Relaxed structures: amorphous Nb87Si13 oxide

A learned potential made each cell by melting and quenching, and DFT then relaxed it at 0 K.

A cell of the glass, with its volume free (Nb26O73Si4), relaxed in r2SCAN+rVV10:
103
Lattice="11.418 0 0 0 11.418 0 0 0 11.418" pbc="T T T"
O 3.337 6.196 0.078
O 2.798 10 0.079
O 9.719 2.25 0.16
O 0.941 4.488 0.229
Nb 8.427 0.911 0.332
O 0.878 1.904 0.403
Nb 1.823 0.359 0.517
O 10.434 8.643 0.503
O 8.68 10.525 0.819
Nb 2.61 4.55 0.865
Nb 5.2 6.375 1.271
O 0.477 10.719 1.32
O 1.328 8.217 1.507
O 3.899 7.968 1.611
Si 0.004 9.2 1.663
O 7.545 1.459 1.925
O 4.778 4.777 1.875
O 2.948 0.758 2.006
O 2.238 3.317 2.489
O 2.562 5.782 2.615
O 6.494 6.965 2.563
O 10.588 9.303 3.027
O 11.411 4.53 3.091
Nb 2.555 7.749 3.071
O 5.18 1.844 3.383
Nb 3.332 2.016 3.361
O 8.518 3.496 3.369
Nb 7.077 2.167 3.703
O 8.766 7.706 3.759
O 1.703 9.282 3.808
Si 7.273 7.145 3.978
Nb 1.662 4.793 4.1
O 10.453 1.729 4.238
Nb 10.183 3.618 4.22
O 1.198 6.748 4.259
O 3.907 8.038 4.296
Si 9.742 8.867 4.329
O 3.412 3.789 4.566
O 2.412 1.197 4.744
O 7.491 5.723 4.723
O 7.665 0.988 4.871
O 6.433 8.053 5.004
O 0.724 3.297 5.09
O 6.307 3.462 5.116
O 8.801 9.944 5.083
O 0.248 10.936 5.167
O 10.321 5.418 5.275
Nb 0.565 1.377 5.39
O 10.861 8.322 5.426
O 5.882 10.604 5.564
Nb 4.943 9.033 5.686
Nb 1.418 9.559 5.663
O 3.167 10.038 5.874
O 9.089 3.356 6.001
Nb 4.639 4.182 6.082
O 1.538 5.298 6.076
O 4.524 5.901 6.077
Nb 0.141 6.504 6.103
Nb 7.791 4.625 6.193
Nb 7.726 10.85 6.439
O 1.55 7.946 6.837
O 0.375 1.299 7.171
O 8.657 5.868 7.35
O 9.515 11.246 7.321
O 3.553 3.432 7.406
O 6.348 4.367 7.467
O 4.81 8.616 7.472
O 7.296 9.493 7.576
O 6.995 0.726 7.734
O 0.977 10.246 7.675
O 3.039 0.945 7.976
O 11.086 6.793 8.014
Nb 10.862 0.057 8.527
Nb 0.82 8.392 8.641
O 6.383 6.979 8.694
Si 6.139 0.747 9.105
Nb 9.378 5.87 9.123
Nb 5.928 8.83 9.076
O 2.674 9.042 9.13
O 10.612 1.862 9.191
O 5.238 2.072 9.179
O 10.655 9.351 9.157
O 5.156 10.801 9.181
Nb 2.859 11.07 9.173
Nb 3.46 2.808 9.259
O 4.416 4.637 9.353
Nb 6.13 5.274 9.351
O 1.572 2.963 9.457
O 7.953 4.699 9.639
O 10.626 4.646 9.769
O 9.162 7.403 10.048
O 1.067 11.303 9.955
O 9.566 11.241 10.108
O 7.373 9.231 10.227
O 1.233 7.525 10.272
O 7.079 0.869 10.445
O 4.716 8.261 10.431
O 3.255 0.942 10.535
Nb 11.316 3.004 10.468
Nb 9.244 9.41 10.682
Nb 2.885 8.191 11.106
O 3.496 3.354 11.231
O 6.183 5.924 11.186

A cell of the glass, with its volume free (Nb26O73Si4), relaxed in r2SCAN+rVV10:
103
Lattice="12.0623 0 0 0 12.0623 0 0 0 12.0623" pbc="T T T"
O 0.972 2.712 0.042
O 3.393 4.123 0.515
O 10.633 7.019 0.5
O 4.138 7.4 0.508
Nb 8.591 10.931 0.722
Nb 1.495 4.228 1.049
O 10.538 1.649 1.125
O 8.782 9.07 1.051
O 2.032 9.204 1.095
O 4.535 1.773 1.596
O 7.385 0.097 1.791
O 2.065 6.118 1.799
O 5.616 5.524 1.916
Nb 2.906 7.718 1.929
Nb 10.087 8.019 1.946
O 0.143 11.646 2.12
O 11.645 8.959 2.396
Nb 1.202 10.209 2.507
O 2.807 11.492 2.544
O 2.239 2.493 2.588
O 0.323 4.072 2.613
O 9.631 11.104 2.562
O 9.237 6.446 2.658
Nb 10.656 0.807 2.755
O 4.577 7.822 3.037
Nb 3.628 1 3.118
O 9.083 1.397 3.492
Nb 5.406 6.254 3.538
O 2.094 8.512 3.523
Nb 7.172 0.65 3.559
Si 1.042 2.966 3.578
O 5.301 0.26 3.706
O 12.03 1.779 3.933
O 9.373 8.65 3.922
O 3.659 5.559 4.03
O 6.866 2.411 4.24
O 7.061 6.918 4.294
O 4.107 2.496 4.541
O 10.948 6.172 4.497
Nb 8.828 6.316 4.524
O 1.105 10.416 4.515
Nb 9.482 10.397 4.564
O 10.947 11.645 4.568
O 2.26 0.847 4.675
O 7.807 11.287 4.668
O 1.671 3.849 4.836
O 8.298 4.546 4.949
O 5.703 4.639 5.05
Nb 3.675 4.096 5.209
Nb 0.718 0.109 5.326
Si 6.976 3.616 5.315
Nb 0.172 5.462 5.542
O 1.652 6.663 5.501
Nb 1.721 8.611 5.509
O 11.475 3.72 5.94
O 9.16 6.873 6.319
O 3.196 8.971 6.275
O 9.89 9.986 6.358
O 11.641 1.055 6.665
O 9.159 2.018 6.738
O 0.227 8.97 6.702
O 6.858 3.042 6.836
O 1.36 11.507 6.95
O 3.557 4.282 7.07
O 11.659 6.106 7.155
Nb 10.707 2.86 7.423
Si 10.989 9.513 7.502
O 9.856 4.426 7.982
Nb 9.91 6.481 8.03
Nb 7.912 2.171 8.265
Nb 0.298 0.327 8.356
O 10.332 8.312 8.358
O 11.312 10.778 8.478
O 0.162 2.409 8.592
O 5.739 5.22 8.825
Nb 4.038 4.37 8.968
O 8.227 6.387 8.958
O 7.136 0.613 9.052
O 9.698 1.809 9.112
O 1.934 0.644 9.177
O 7.602 3.455 9.522
O 4.67 2.855 9.618
O 2.153 3.748 9.601
O 10.884 6.116 9.804
Nb 7.221 5.303 10.095
Nb 1.495 2.206 10.312
O 11.809 0.85 10.424
O 3.741 5.66 10.408
Si 7.124 0.437 10.686
Nb 10.234 1.607 11.18
O 3.081 1.667 11.238
O 10.59 3.425 11.169
O 6.232 6.452 11.211
O 5.768 1.01 11.311
O 8.336 1.356 11.298
O 7.372 11.009 11.282
O 8.704 5.267 11.408
Nb 10.581 5.415 11.406
O 5.802 3.975 11.673
Nb 4.668 2.41 11.866
O 10.007 11.532 11.904
O 0.4 5.212 12.028
Nb 4.691 5.685 12.022

A cell of the glass, with its volume free (Nb26O73Si4), relaxed in r2SCAN+rVV10:
103
Lattice="11.7564 0 0 0 11.7564 0 0 0 11.7564" pbc="T T T"
Nb 10.03 1.597 0.338
O 3.594 4.871 0.275
O 2.346 7.147 0.539
O 0.753 4.635 0.607
O 10.666 11.471 0.594
O 7.348 4.48 0.749
O 9.887 7.582 0.883
O 4.325 10.698 1.266
Nb 0.34 10.702 1.418
O 0.529 8.862 1.464
O 1.923 11.675 1.522
O 8.633 1.235 1.577
O 2.462 3.004 1.733
O 10.834 2.627 1.897
Nb 11.383 4.37 2.144
Nb 3.776 4.533 2.054
Nb 1.689 7.414 2.202
O 9.67 5.18 2.428
Nb 7.324 4.995 2.506
O 5.482 5.377 2.557
O 11.74 6.557 2.566
O 4.827 2.978 2.707
O 7.897 6.775 2.699
O 2.692 5.849 2.858
O 2.867 8.783 2.854
Nb 9.817 7.205 3.059
O 6.192 0.868 3.21
Nb 4.169 10.125 3.181
O 11.418 10.819 3.182
O 7.73 3.31 3.31
O 5.998 9.694 3.266
Nb 7.877 1.362 3.351
O 9.05 8.987 3.444
O 3.527 0.119 3.511
O 0.86 1.314 3.74
O 0.63 4.169 3.65
Nb 4.268 1.763 4.01
O 8.621 11.284 3.958
O 11.195 8.31 4.33
Nb 7.389 9.709 4.579
Nb 10.371 10.306 4.628
O 2.959 2.903 4.719
Nb 1.016 2.623 4.812
O 9.354 6.586 4.848
O 3.942 9.798 5.052
O 7.086 7.938 5.205
O 8.122 1.672 5.324
O 10.815 2.949 5.323
O 5.112 1.335 5.566
O 10.534 0.268 5.695
O 7.174 5.27 5.679
Si 7.993 6.68 5.753
O 6.691 10.868 5.843
O 0.401 6.006 5.949
O 9.039 9.517 5.986
O 11.725 10.034 6.013
Nb 0.183 7.708 6.065
O 2.015 8.296 6.075
Si 2.988 9.566 6.332
Nb 9.621 2.118 6.379
O 1.091 1.612 6.537
O 2.206 10.931 6.726
Nb 6.351 0.748 6.967
Nb 0.431 11.694 6.97
O 6.149 2.836 7.245
O 8.915 3.687 7.153
O 8.348 6.921 7.334
Nb 7.117 4.316 7.427
O 10.828 8.05 7.6
O 3.991 9.094 7.554
O 8.122 0.967 7.896
Nb 9.13 8.992 7.87
O 10.578 1.305 7.98
O 7.274 9.04 8.119
O 5.341 0.14 8.193
O 6.137 5.84 8.191
O 9.579 10.682 8.553
Si 9.392 0.519 8.829
O 0.429 11.176 8.812
Nb 6.956 7.301 9.071
O 1.744 8.936 9.186
O 7.586 3.919 9.347
Nb 3.661 8.639 9.312
O 3.118 6.759 9.663
O 8.912 8.025 9.677
O 5.431 8.117 9.792
Si 0.692 9.96 9.846
O 1.947 4.031 10.187
O 9.377 0.895 10.374
O 9.836 5.688 10.448
O 11.145 9.208 10.413
O 3.775 10.202 10.378
O 0.399 6.705 10.527
O 7.285 6.324 10.632
Nb 8.318 4.674 10.831
Nb 2.003 5.836 10.818
Nb 10.367 7.496 10.889
O 1.359 10.609 11.203
O 3.173 1.412 11.251
O 9.487 3.266 11.444
O 0.302 1.92 11.527
Nb 1.849 2.843 11.709
Nb 3.138 11.373 11.754

A cell of the glass, with its volume free (Nb26O73Si4), relaxed in r2SCAN+rVV10:
103
Lattice="11.9993 0 0 0 11.9993 0 0 0 11.9993" pbc="T T T"
Nb 11.577 4.933 0.005
O 6.433 4.435 0.141
O 8.318 6.178 0.081
O 5.654 1.699 0.202
O 0.723 8.348 0.168
O 5.116 10.453 0.725
O 9.508 8.466 0.78
Nb 7.664 7.883 0.852
O 10.8 3.487 1.088
O 1.428 4.322 1.074
Nb 11.194 7.695 1.06
O 3.325 0.131 1.302
Nb 4.148 1.781 1.312
Nb 5.213 5.184 1.411
O 5.927 6.959 1.359
O 11.428 5.97 1.72
O 7.3 9.442 1.938
O 3.868 3.684 2.023
O 2.993 8.812 2.075
Nb 3.747 10.446 2.253
O 3.685 6.083 2.45
O 8.882 4.011 2.847
O 6.3 4.482 2.801
O 8.198 7.005 2.77
O 5.125 1.506 2.939
Nb 10.54 3.065 2.905
Nb 2.077 4.224 2.873
O 11.27 8.39 2.974
O 10.244 1.259 3.11
O 2.349 2.007 3.07
O 0.353 3.492 3.318
O 5.079 9.555 3.337
Nb 4.192 7.657 3.363
O 1.285 5.887 3.526
O 8.985 10.936 3.6
Si 7.523 3.952 3.739
Nb 7.24 10.206 3.664
O 2.712 11.194 3.656
O 7.338 2.441 4.265
O 5.758 7.031 4.255
O 6.313 11.676 4.282
O 0.254 11.929 4.31
Nb 2.102 0.857 4.45
Nb 7.698 6.937 4.463
Nb 10.416 11.86 4.529
O 2.861 4.426 4.719
O 3.018 7.579 4.712
Nb 5.675 1.483 4.767
Nb 10.981 8.338 4.798
O 7.669 5.089 4.918
O 7.447 8.907 4.933
O 10.382 3.261 4.983
O 9.528 7.278 5.216
O 3.79 1 5.293
O 5.17 3.31 5.285
Nb 1.671 6.139 5.358
O 10.685 10.051 5.382
O 0.93 1.952 5.691
O 0.447 7.6 5.692
O 9.724 0.731 6.02
O 0.391 4.855 6.152
Nb 11.642 3.159 6.301
O 6.749 1.035 6.437
Nb 4.019 4.277 6.398
O 2.951 5.837 6.728
O 3.078 2.886 7.142
Nb 8.314 1.656 7.194
O 7.66 3.427 7.402
O 10.265 2.818 7.736
O 5.354 4.696 7.696
O 4.2 7.483 8.203
O 2.939 10.278 8.219
O 0.669 2.897 8.252
Si 2.258 2.687 8.533
Si 6.545 3.943 8.47
O 8.08 1.044 8.853
O 2.55 1.22 9.073
Nb 3.289 8.556 9.173
O 6 2.7 9.365
O 2.82 3.888 9.463
O 7.349 4.972 9.483
O 1.415 7.942 9.479
Nb 3.395 11.554 9.531
Nb 11.068 2.891 9.59
O 4.82 9.742 9.847
O 5.216 0.144 10.131
O 10.839 1.327 10.196
Nb 6.767 1.382 10.618
O 10.026 4.245 10.665
O 0.489 3.642 10.771
O 2.537 10.961 10.896
Si 1.665 7.562 11.049
O 3.24 7.925 11.112
Nb 5.998 10.374 11.15
Nb 8.039 4.572 11.166
O 7.433 11.658 11.16
O 8.04 2.615 11.265
Nb 2.551 4.215 11.306
O 1.366 5.955 11.29
O 7.022 8.743 11.312
O 10.878 6.578 11.437
O 4.024 5.174 11.798
O 2.983 2.497 11.885
